Relaxed surfaces of Gd2Zn (I4/mmm)

Miller indices refer to the conventional cell with roughly a = 3.6 Å, c = 12.3 Å. A slab's termination, or an adsorbate's site, needn't be the most stable one. Unless it was free, the lattice is the bulk crystal's, which may come from another functional.

A (103) slab (8 Gd and 4 Zn atoms, net moment 61.6 μB), relaxed in RPBE:
12
Lattice="3.6827 0 0 -1.8414 8.3228 0 0 0 24.0005" pbc="T T F"
Gd 0 5.988 7.749
Zn 1.841 3.467 8.031
Gd 0 0.892 8.067
Gd 0 3.571 10.484
Zn 1.841 0.992 10.587
Gd 1.841 6.759 10.772
Gd 0 1.098 13.228
Zn 0 6.866 13.414
Gd 1.841 4.287 13.517
Gd 1.841 6.966 15.934
Zn 0 4.391 15.969
Gd 1.841 1.87 16.252

A (103) slab with Cl added as an adsorbate (1 Cl, 16 Gd and 8 Zn atoms, net moment 122.4 μB), relaxed in RPBE with the first 12 atoms held:
25
Lattice="7.3654 0 0 -1.8414 8.3228 0 0 0 24.0005" pbc="T T F"
Gd 0 5.988 6.499
Gd 3.683 5.988 6.499
Gd 0 0.892 6.817
Gd 3.683 0.892 6.817
Zn 1.841 3.467 6.781
Zn 5.524 3.467 6.781
Gd 0 3.571 9.234
Gd 3.683 3.571 9.234
Zn 1.841 0.992 9.337
Zn 5.524 0.992 9.337
Gd 1.841 6.759 9.522
Gd 5.524 6.759 9.522
Gd 0.007 1.106 11.993
Gd 3.668 1.093 11.993
Gd 1.847 4.298 12.244
Gd 5.508 4.299 12.226
Zn -0.005 6.867 12.209
Zn 3.682 6.885 12.191
Zn -0.028 4.353 14.627
Zn 3.704 4.398 14.692
Gd 1.861 6.922 14.741
Gd 5.502 6.95 14.731
Gd 5.515 1.898 14.931
Gd 1.848 1.93 15.042
Cl -0.007 7.937 16.698

A (103) slab with Cl added as an adsorbate (1 Cl, 16 Gd and 8 Zn atoms, net moment 122.5 μB), relaxed in RPBE with the first 12 atoms held:
25
Lattice="7.3654 0 0 -1.8414 8.3228 0 0 0 24.0005" pbc="T T F"
Gd 0 5.988 6.499
Gd 3.683 5.988 6.499
Gd 0 0.892 6.817
Gd 3.683 0.892 6.817
Zn 1.841 3.467 6.781
Zn 5.524 3.467 6.781
Gd 0 3.571 9.234
Gd 3.683 3.571 9.234
Zn 1.841 0.992 9.337
Zn 5.524 0.992 9.337
Gd 1.841 6.759 9.522
Gd 5.524 6.759 9.522
Gd 0 1.122 12.018
Gd 3.679 1.122 11.973
Gd 1.854 4.314 12.24
Zn -0.055 6.874 12.17
Zn 3.735 6.887 12.168
Gd 5.507 4.303 12.27
Gd 1.846 6.967 14.583
Zn 0.014 4.423 14.675
Zn 3.662 4.41 14.722
Gd 5.52 6.978 14.818
Gd 1.833 1.905 15.054
Gd 5.522 1.914 15.069
Cl 0.003 0.665 16.9

A (103) slab with OH added as an adsorbate (16 Gd, 1 H, 1 O and 8 Zn atoms, net moment 122.5 μB), relaxed in RPBE with the first 12 atoms held:
26
Lattice="7.3654 0 0 -1.8414 8.3228 0 0 0 24.0005" pbc="T T F"
Gd 0 5.988 6.499
Gd 3.683 5.988 6.499
Gd 0 0.892 6.817
Gd 3.683 0.892 6.817
Zn 1.841 3.467 6.781
Zn 5.524 3.467 6.781
Gd 0 3.571 9.234
Gd 3.683 3.571 9.234
Zn 1.841 0.992 9.337
Zn 5.524 0.992 9.337
Gd 1.841 6.759 9.522
Gd 5.524 6.759 9.522
Gd 0.001 1.106 11.995
Gd 3.669 1.092 11.984
Zn -0.01 6.874 12.184
Zn 3.682 6.885 12.173
Gd 1.846 4.298 12.262
Gd 5.507 4.301 12.254
Zn -0.006 4.321 14.671
Zn 3.677 4.387 14.736
Gd 1.822 6.949 14.718
Gd 5.532 6.956 14.719
Gd 5.504 1.897 14.946
Gd 1.85 1.836 15.078
O -0.013 7.906 16.02
H 0.001 7.788 16.986

A (103) slab with OH added as an adsorbate (16 Gd, 1 H, 1 O and 8 Zn atoms, net moment 122.7 μB), relaxed in RPBE with the first 12 atoms held:
26
Lattice="7.3654 0 0 -1.8414 8.3228 0 0 0 24.0005" pbc="T T F"
Gd 0 5.988 6.499
Gd 3.683 5.988 6.499
Gd 0 0.892 6.817
Gd 3.683 0.892 6.817
Zn 1.841 3.467 6.781
Zn 5.524 3.467 6.781
Gd 0 3.571 9.234
Gd 3.683 3.571 9.234
Zn 1.841 0.992 9.337
Zn 5.524 0.992 9.337
Gd 1.841 6.759 9.522
Gd 5.524 6.759 9.522
Gd -0.004 1.091 11.964
Gd 3.681 1.106 11.958
Zn 0.05 6.866 12.166
Zn 3.629 6.854 12.166
Gd 1.826 4.275 12.281
Gd 5.535 4.287 12.258
Gd 5.524 6.923 14.589
Zn 3.681 4.408 14.704
Zn -0.006 4.385 14.754
Gd 1.838 6.991 14.785
Gd 1.859 1.849 15.048
Gd 5.496 1.849 15.035
O 3.678 0.689 16.194
H 3.686 0.563 17.16
